Relaxed crystal structures

Sc2Sn5 (Pmmn), relaxed in r2SCAN:
{"group": "Pmmn", "origin": 2, "cell": {"a": 4.273, "b": 4.274, "c": 18.534}, "sites": [["Sc", "2a", 0.25, 0.25, 0.1279], ["Sc", "2b", 0.25, 0.75, 0.2988], ["Sn", "2a", 0.25, 0.25, 0.4211], ["Sn", "2a", 0.25, 0.25, 0.5794], ["Sn", "2a", 0.25, 0.25, 0.8447], ["Sn", "2b", 0.25, 0.75, 0.7356], ["Sn", "2b", 0.25, 0.75, 0.9994]]}

Sc2Sn5 (Pmmn), relaxed in PBEsol:
{"group": "Pmmn", "origin": 2, "cell": {"a": 4.238, "b": 4.254, "c": 18.209}, "sites": [["Sc", "2a", 0.25, 0.25, 0.1288], ["Sc", "2b", 0.25, 0.75, 0.2969], ["Sn", "2a", 0.25, 0.25, 0.4199], ["Sn", "2a", 0.25, 0.25, 0.5805], ["Sn", "2a", 0.25, 0.25, 0.8463], ["Sn", "2b", 0.25, 0.75, 0.7346], ["Sn", "2b", 0.25, 0.75, 0.9999]]}

ScSn3 (Pm-3m), relaxed in r2SCAN:
{"group": "Pm-3m", "cell": {"a": 4.599}, "sites": [["Sc", "1a", 0, 0, 0], ["Sn", "3c", 0, 0.5, 0.5]]}

Y4Si3 (I-43d), relaxed in r2SCAN:
{"group": "I-43d", "cell": {"a": 8.795}, "sites": [["Y", "16c", 0.0658, 0.0658, 0.0658], ["Si", "12a", 0.375, 0, 0.25]]}
